Relaxed surfaces of Sr5As2O9 (P1)

Miller indices refer to the conventional cell with roughly a = 7.0 Å, b = 7.0 Å, c = 10.8 Å, alpha = 90.0°, beta = 90.0°, gamma = 90.0°. A slab's termination, or an adsorbate's site, needn't be the most stable one. Unless it was free, the lattice is the bulk crystal's, which may come from another functional.

A (111) slab (12 As, 54 O and 30 Sr atoms), relaxed in r2SCAN with the first 36 atoms held:
96
Lattice="9.9829 0 0 4.8394 12.0764 0 0 0 28.9762" pbc="T T F"
O 8.69 7.635 11.936
O 1.438 2.51 12.016
O 5.29 3.001 12.23
O 5.91 11.364 12.217
Sr 8.82 9.939 12.844
As 6.637 3.843 13.01
As 10.819 3.855 13.022
O 2.152 5.034 13.161
O 6.076 5.494 13.379
O 5.971 8.65 13.454
O 3.722 0.1 13.928
Sr 6.09 0.772 13.945
Sr 3.997 6.85 13.923
O 8.658 0.731 14.066
Sr 8.439 6.609 14.228
Sr 1.402 0.625 14.331
O 10.851 10.285 14.296
O 10.886 7.464 14.489
O 6.486 3.146 14.614
O 10.956 3.09 14.595
As 6.41 8.906 15.052
O 8.116 8.945 15.081
As 11.383 8.943 15.17
O 13.086 8.876 15.172
Sr 8.72 2.649 15.654
O 5.873 7.514 15.85
O 5.916 10.357 15.793
Sr 11.389 5.197 15.899
O 8.728 5.086 16.039
Sr 13.45 11.28 16.014
Sr 9.019 10.963 16.248
Sr 6.076 4.967 16.256
O 6.447 0.449 16.546
O 3.716 5.574 16.465
O 10.919 9.303 16.746
O 10.299 0.939 16.759
Sr 8.767 0.101 8.388
As 7.263 5.687 8.578
As 10.692 5.865 8.614
O 6.868 7.345 8.799
O 11.162 11.618 8.782
O 11.137 7.503 9.067
O 9.012 5.942 9.322
O 8.616 1.972 9.506
Sr 1.261 2.645 9.51
O 0.929 0.083 9.607
Sr 8.873 8.581 9.557
Sr 6.181 2.542 9.798
O 3.655 2.606 9.763
Sr 13.34 8.567 9.847
O 6.342 5.014 9.923
O 11.453 5.042 9.962
O 5.646 9.427 10.159
As 11.39 11.164 10.392
O 13.093 10.976 10.48
O 7.988 10.794 10.58
As 6.285 10.897 10.639
O 10.75 9.686 10.889
Sr 3.741 4.639 11.077
O 6.097 0.37 11.403
Sr 6.322 7.202 11.38
O 3.667 7.068 11.49
Sr 3.58 1.159 11.649
Sr 11.004 6.866 11.75
Sr 9.116 0.919 11.787
Sr 3.83 7.881 17.448
As 1.664 1.835 17.513
As 5.719 1.676 17.614
O 6.918 2.949 17.63
O 11.105 3.49 17.824
O 11.228 6.646 18.042
O 13.627 10.195 18.369
Sr 9.096 4.913 18.529
Sr 5.944 10.896 18.489
O 8.717 10.802 18.583
Sr 11.335 10.607 18.79
Sr 3.37 4.707 18.861
O 5.843 5.364 18.926
O 5.864 8.202 18.856
O 1.478 1.194 19.135
O 6.005 0.941 19.225
O 8.077 6.833 19.507
As 6.403 6.79 19.664
As 11.483 7.021 19.683
O 3.196 7.191 19.801
Sr 3.601 0.645 20.115
O 10.802 8.487 20.206
Sr 8.323 9.105 20.241
Sr 6.44 3.191 20.26
O 3.764 2.963 20.362
O 8.71 3.445 20.361
O 11.08 5.572 20.45
Sr 10.899 3.09 20.693
O 6.477 10.477 20.787
Sr 4.601 9.046 20.863
O 5.95 7.018 21.258
